Relaxed structures: Fd-3m ZnAl2O4(110) on I4/m Ba2CaWO6(112)

1 cell of ZnAl2O4(110) on 1 of Ba2CaWO6(112), with [1-10] along [11-1]; the film is strained by +4.0% and +3.9% in the plane and −2.0% along its normal. The learned potential PET-MAD placed the film on the substrate, for up to three pairs of terminations. DFT then relaxed up to 6 Å on each side of the interface, with the rest of the substrate held and the rest of the film rigid, and the same atoms of each slab alone.

The interface (28 Al, 14 Ba, 7 Ca, 98 O, 7 W and 14 Zn atoms), relaxed in r2SCAN+rVV10:
168
Lattice="5.9258 0 0 0 8.3789 0 0 0 56" pbc="T T F"
O 1.465 4.168 7.538
O 4.47 4.214 7.537
W 0.003 4.184 8.6
O 5.894 2.238 8.79
O 0.042 6.133 8.805
Ba 2.973 2.39 8.886
Ba 2.961 5.981 8.884
Ca 0.005 8.377 8.869
O 1.362 4.155 10.174
O 4.578 4.201 10.173
O 1.643 0.049 10.278
O 4.29 8.356 10.278
O 3.009 1.911 11.728
Ba 0.008 2.188 11.657
Ca 2.969 4.187 11.748
Ba 0.006 6.189 11.66
O 2.92 6.461 11.674
W 2.968 8.374 11.708
O 1.609 0 13.054
O 4.326 8.325 13.054
O 1.363 4.189 13.3
O 4.572 4.244 13.3
O 5.892 2.269 14.62
Ca 0.004 0 14.659
Ba 2.967 2.095 14.659
W 0.004 4.189 14.659
O 0.042 6.11 14.697
Ba 2.967 6.284 14.659
O 1.362 4.135 16.017
O 4.571 4.189 16.017
O 4.325 0 16.263
O 1.608 0.054 16.263
W 2.966 0 17.622
Ba 0.003 2.095 17.622
Ca 2.966 4.189 17.622
Ba 0.003 6.284 17.622
O 2.928 6.458 17.583
O 3.004 1.921 17.66
O 1.607 0 18.98
O 4.324 8.325 18.98
O 1.361 4.189 19.226
O 4.57 4.244 19.226
O 5.89 2.269 20.546
Ca 0.002 0 20.585
Ba 2.965 2.095 20.585
W 0.002 4.189 20.585
O 0.04 6.11 20.623
Ba 2.965 6.284 20.585
O 1.36 4.135 21.943
O 4.569 4.189 21.943
O 4.323 0 22.189
O 1.606 0.054 22.189
W 2.964 0.006 23.528
O 2.996 1.919 23.499
Ba 0.001 2.156 23.549
Ca 2.964 4.204 23.501
O 2.935 6.478 23.485
Ba 0.001 6.258 23.573
O 1.621 0.012 24.967
O 1.309 4.249 25.027
O 4.616 4.268 25.029
O 4.304 8.361 24.97
Ba 2.965 2.21 26.262
O 5.918 2.283 26.357
Ba 2.963 6.162 26.376
Ca 0.001 0.033 26.547
W 0.001 4.206 26.503
O 0.011 6.152 26.487
O 1.51 4.171 27.627
O 4.419 4.178 27.628
O 2.967 2.158 28.731
Al 2.964 3.964 28.88
O 2.963 5.954 29.048
Zn 2.965 0.804 30.066
O 1.401 7.943 30.221
O 4.528 7.942 30.221
O 1.664 4.187 30.283
O 4.265 4.187 30.283
Zn 0.001 3.261 30.432
Al 1.647 6.157 30.358
Al 4.281 6.157 30.358
O 0.001 6.11 31.265
Al 0.002 8.234 31.379
O 0.001 1.774 31.649
Al 2.964 3.933 31.636
O 2.964 5.922 31.623
O 2.964 2.012 31.729
Al 1.491 1.853 32.966
Al 4.438 1.853 32.966
O 1.639 3.816 32.993
O 4.29 3.816 32.994
Zn 0.001 4.986 32.963
Zn 2.965 7.281 33.047
O 1.285 8.322 32.954
O 4.644 8.322 32.953
O 0.002 1.764 34.208
O 2.963 1.996 34.209
Al 2.964 3.975 34.357
Al 0.002 8.163 34.358
O 2.964 5.955 34.507
O 0.001 6.182 34.507
Zn 2.964 0.778 35.755
Zn 0.002 2.981 35.754
O 1.664 4.11 35.755
O 4.264 4.111 35.755
Al 1.483 6.069 35.755
Al 4.445 6.069 35.755
O 1.303 8.027 35.755
O 4.627 8.028 35.754
O 2.965 5.954 37.003
O 0.001 6.185 37.003
Al 2.964 3.974 37.153
Al 0.002 8.164 37.151
O 0.002 1.766 37.301
O 2.964 1.993 37.302
Al 1.482 1.879 38.549
Al 4.446 1.879 38.549
O 1.664 3.839 38.549
O 4.266 3.837 38.549
Zn 0.001 4.968 38.549
Zn 2.965 7.17 38.548
O 1.302 8.3 38.549
O 4.627 8.3 38.55
O 0.002 1.764 39.797
O 2.963 1.996 39.798
Al 2.964 3.975 39.946
Al 0.002 8.163 39.947
O 2.964 5.955 40.096
O 0.001 6.182 40.096
Zn 2.964 0.778 41.343
Zn 0.002 2.981 41.343
O 1.664 4.11 41.344
O 4.264 4.111 41.343
Al 1.483 6.069 41.343
Al 4.445 6.069 41.343
O 1.303 8.027 41.343
O 4.627 8.028 41.343
O 2.965 5.954 42.591
O 0.001 6.185 42.592
Al 2.964 3.974 42.741
Al 0.002 8.164 42.74
O 0.002 1.766 42.89
O 2.964 1.993 42.89
Al 1.498 1.834 44.14
Al 4.43 1.835 44.139
O 1.63 3.826 44.102
O 4.298 3.827 44.101
Zn 0.002 5.008 44.147
Zn 2.964 7.277 44.075
O 1.291 8.314 44.131
O 4.638 8.314 44.133
O 0.001 1.738 45.436
O 2.964 2.042 45.391
Al 2.963 3.945 45.413
O 2.964 5.894 45.5
Al 0.002 8.219 45.749
O 0.002 6.132 45.862
Zn 0 3.18 46.639
O 1.605 4.186 46.829
O 4.324 4.187 46.827
Al 1.651 6.178 46.77
Al 4.279 6.177 46.768
O 1.45 7.953 46.857
O 4.478 7.953 46.855
Zn 2.964 0.857 47.252
Al 2.966 3.964 48.037
O 2.966 5.804 48.093
O 2.966 2.338 48.483

The strained slab of Fd-3m ZnAl2O4(110) alone (28 Al, 56 O and 14 Zn atoms), relaxed in r2SCAN+rVV10:
98
Lattice="5.9258 0 0 0 8.3789 0 0 0 33.6" pbc="T T F"
O 2.968 2.327 6.875
Al 2.967 3.957 7.31
O 2.967 5.796 7.255
Zn 2.967 0.852 8.108
O 1.612 4.176 8.528
O 4.322 4.176 8.528
O 1.45 7.946 8.498
O 4.484 7.946 8.497
Al 1.654 6.173 8.578
Al 4.28 6.173 8.578
Zn 0.004 3.179 8.718
O 0.004 6.122 9.492
Al 0.004 8.21 9.607
O 2.967 5.887 9.847
O 0.004 1.734 9.917
Al 2.967 3.932 9.928
O 2.967 2.025 9.959
Al 1.5 1.825 11.214
Al 4.433 1.825 11.214
O 1.636 3.812 11.245
O 4.298 3.812 11.246
Zn 0.004 4.996 11.205
O 1.29 8.304 11.216
O 4.643 8.304 11.216
Zn 2.967 7.265 11.277
O 0.004 1.753 12.459
O 2.966 1.984 12.46
Al 2.967 3.963 12.608
Al 0.004 8.152 12.609
O 2.967 5.944 12.758
O 0.003 6.171 12.758
Zn 2.967 0.767 14.006
Zn 0.004 2.969 14.005
O 1.667 4.099 14.006
O 4.267 4.1 14.006
Al 1.486 6.057 14.006
Al 4.448 6.057 14.006
O 1.305 8.015 14.006
O 4.63 8.017 14.005
O 2.967 5.943 15.254
O 0.003 6.174 15.254
Al 2.967 3.962 15.404
Al 0.004 8.153 15.402
O 0.004 1.755 15.552
O 2.966 1.982 15.553
Al 1.485 1.868 16.8
Al 4.448 1.868 16.8
O 1.667 3.828 16.8
O 4.268 3.826 16.8
Zn 0.004 4.956 16.8
Zn 2.967 7.159 16.799
O 1.304 8.289 16.8
O 4.63 8.288 16.8
O 0.004 1.753 18.048
O 2.966 1.984 18.049
Al 2.967 3.963 18.197
Al 0.004 8.152 18.198
O 2.967 5.944 18.347
O 0.003 6.171 18.347
Zn 2.967 0.767 19.594
Zn 0.004 2.969 19.594
O 1.667 4.099 19.595
O 4.267 4.1 19.595
Al 1.486 6.057 19.595
Al 4.448 6.057 19.595
O 1.305 8.015 19.594
O 4.63 8.017 19.594
O 2.967 5.943 20.842
O 0.003 6.174 20.843
Al 2.967 3.962 20.992
Al 0.004 8.153 20.991
O 0.004 1.755 21.141
O 2.966 1.982 21.141
Zn 2.967 7.266 22.326
Al 1.501 1.823 22.391
Al 4.432 1.824 22.39
O 1.632 3.815 22.353
O 4.3 3.815 22.352
Zn 0.004 4.997 22.398
O 1.294 8.303 22.382
O 4.64 8.303 22.384
O 2.967 2.031 23.642
O 0.003 1.727 23.687
Al 2.966 3.933 23.664
O 2.966 5.883 23.752
Al 0.004 8.207 24
O 0.005 6.121 24.113
Zn 0.003 3.169 24.89
Al 1.653 6.166 25.021
Al 4.282 6.166 25.019
O 1.607 4.175 25.08
O 4.326 4.175 25.078
O 1.452 7.942 25.108
O 4.481 7.942 25.106
Zn 2.967 0.845 25.503
Al 2.968 3.952 26.288
O 2.968 5.793 26.344
O 2.968 2.326 26.734

The interface (28 Al, 14 Ba, 7 Ca, 98 O, 7 W and 14 Zn atoms), relaxed in r2SCAN+rVV10:
168
Lattice="5.9258 0 0 0 8.3789 0 0 0 56" pbc="T T F"
O 4.606 4.196 7.413
O 2.257 8.37 7.365
Ca 0.295 8.373 8.293
Ba 3.056 2.011 8.392
Ba 3.057 6.352 8.399
O 0.136 2.302 8.546
O 0.151 6.066 8.565
W 5.855 4.183 8.714
O 1.758 4.173 9.326
O 4.311 8.374 10.021
O 1.525 0.033 10.185
O 4.895 4.179 10.232
Ca 2.935 4.186 11.412
O 2.953 6.454 11.405
W 2.965 8.373 11.397
O 3.018 1.917 11.461
Ba 5.922 1.959 11.528
Ba 0.003 6.404 11.53
O 1.609 0 12.803
O 4.326 8.325 12.803
O 1.363 4.189 13.049
O 4.572 4.244 13.049
Ca 0.004 0 14.407
Ba 2.967 2.095 14.407
O 5.892 2.269 14.369
W 0.004 4.189 14.407
O 0.042 6.11 14.445
Ba 2.967 6.284 14.407
O 1.362 4.135 15.765
O 4.571 4.189 15.765
O 4.325 0 16.012
O 1.608 0.054 16.012
O 2.928 6.458 17.332
W 2.966 0 17.37
O 3.004 1.921 17.408
Ba 0.003 2.095 17.37
Ca 2.966 4.189 17.37
Ba 0.003 6.284 17.37
O 1.607 0 18.728
O 4.324 8.325 18.728
O 1.361 4.189 18.975
O 4.57 4.244 18.975
Ca 0.002 0 20.333
Ba 2.965 2.095 20.333
O 5.89 2.269 20.295
W 0.002 4.189 20.333
Ba 2.965 6.284 20.333
O 0.04 6.11 20.371
O 1.36 4.135 21.691
O 4.569 4.189 21.691
O 4.323 0 21.938
O 1.606 0.054 21.938
Ba 0.014 1.976 23.191
Ba 0.024 6.409 23.187
O 2.905 6.462 23.243
W 2.971 0.003 23.347
O 2.979 1.923 23.323
Ca 3.002 4.193 23.324
O 1.036 4.188 24.481
O 4.421 8.331 24.542
O 1.646 0.002 24.739
O 4.142 4.193 25.422
W 0.068 4.191 25.995
O 5.79 2.291 26.087
O 5.813 6.075 26.104
Ca 5.745 8.374 26.305
Ba 2.912 2.142 26.435
Ba 2.889 6.274 26.423
O 1.277 4.154 27.305
O 3.869 0.067 27.432
O 2.87 6.541 28.93
Al 3.261 8.272 29.069
O 3.122 1.9 29.217
Zn 3.065 5.132 30.193
O 4.492 0.109 30.408
O 1.823 0.173 30.363
O 4.652 3.922 30.447
Al 1.813 2.122 30.532
Al 4.435 2.146 30.52
O 1.577 3.885 30.499
Zn 0.236 7.557 30.651
O 0.148 2.046 31.428
Al 0.149 4.188 31.571
O 3.141 1.833 31.792
O 0.167 6.098 31.848
Al 3.136 8.264 31.799
O 3.128 6.36 31.896
Zn 0.158 0.952 33.138
O 4.803 4.279 33.147
Al 1.659 6.184 33.149
Al 4.598 6.189 33.145
O 1.799 8.157 33.149
Zn 3.123 3.229 33.204
O 1.452 4.28 33.158
O 4.453 8.152 33.16
O 0.164 6.105 34.385
O 3.126 6.336 34.386
Al 0.164 4.125 34.535
Al 3.127 8.315 34.534
O 3.127 1.917 34.684
O 0.163 2.144 34.684
O 1.827 0.072 35.932
O 4.427 0.073 35.932
Al 1.645 2.031 35.932
Al 4.608 2.031 35.932
O 1.465 3.988 35.932
O 4.79 3.99 35.931
Zn 3.127 5.119 35.932
Zn 0.164 7.322 35.931
O 3.127 1.916 37.179
O 0.163 2.147 37.18
Al 0.164 4.126 37.328
Al 3.127 8.315 37.329
O 0.164 6.107 37.478
O 3.126 6.334 37.478
Zn 0.164 0.929 38.726
Zn 3.127 3.132 38.725
O 1.464 4.262 38.726
O 4.79 4.261 38.726
Al 1.645 6.22 38.726
Al 4.608 6.22 38.726
O 1.827 8.18 38.725
O 4.428 8.178 38.726
O 0.164 6.105 39.974
O 3.126 6.336 39.974
Al 0.164 4.125 40.124
Al 3.127 8.315 40.122
O 3.127 1.917 40.272
O 0.163 2.144 40.273
O 1.827 0.072 41.52
O 4.427 0.073 41.52
Al 1.645 2.031 41.52
Al 4.608 2.031 41.52
O 1.465 3.988 41.52
O 4.79 3.99 41.52
Zn 3.127 5.119 41.52
Zn 0.164 7.322 41.519
O 3.127 1.916 42.768
O 0.163 2.147 42.769
Al 0.164 4.126 42.917
Al 3.127 8.315 42.918
O 0.164 6.107 43.067
O 3.126 6.334 43.067
Zn 0.164 0.97 44.323
Zn 3.127 3.239 44.251
O 1.454 4.276 44.308
O 4.8 4.276 44.309
Al 1.661 6.175 44.316
Al 4.592 6.176 44.316
O 1.792 8.167 44.279
O 4.46 8.167 44.278
O 0.163 6.079 45.613
O 3.127 6.383 45.568
Al 3.126 8.285 45.59
O 3.126 1.856 45.677
Al 0.164 4.181 45.926
O 0.165 2.094 46.038
Zn 0.163 7.521 46.815
Al 1.813 2.139 46.947
Al 4.442 2.139 46.945
O 1.767 0.148 47.006
O 4.486 0.149 47.004
O 1.612 3.915 47.034
O 4.641 3.915 47.032
Zn 3.127 5.198 47.428
Al 3.128 8.304 48.214
O 3.128 1.766 48.27
O 3.128 6.678 48.659
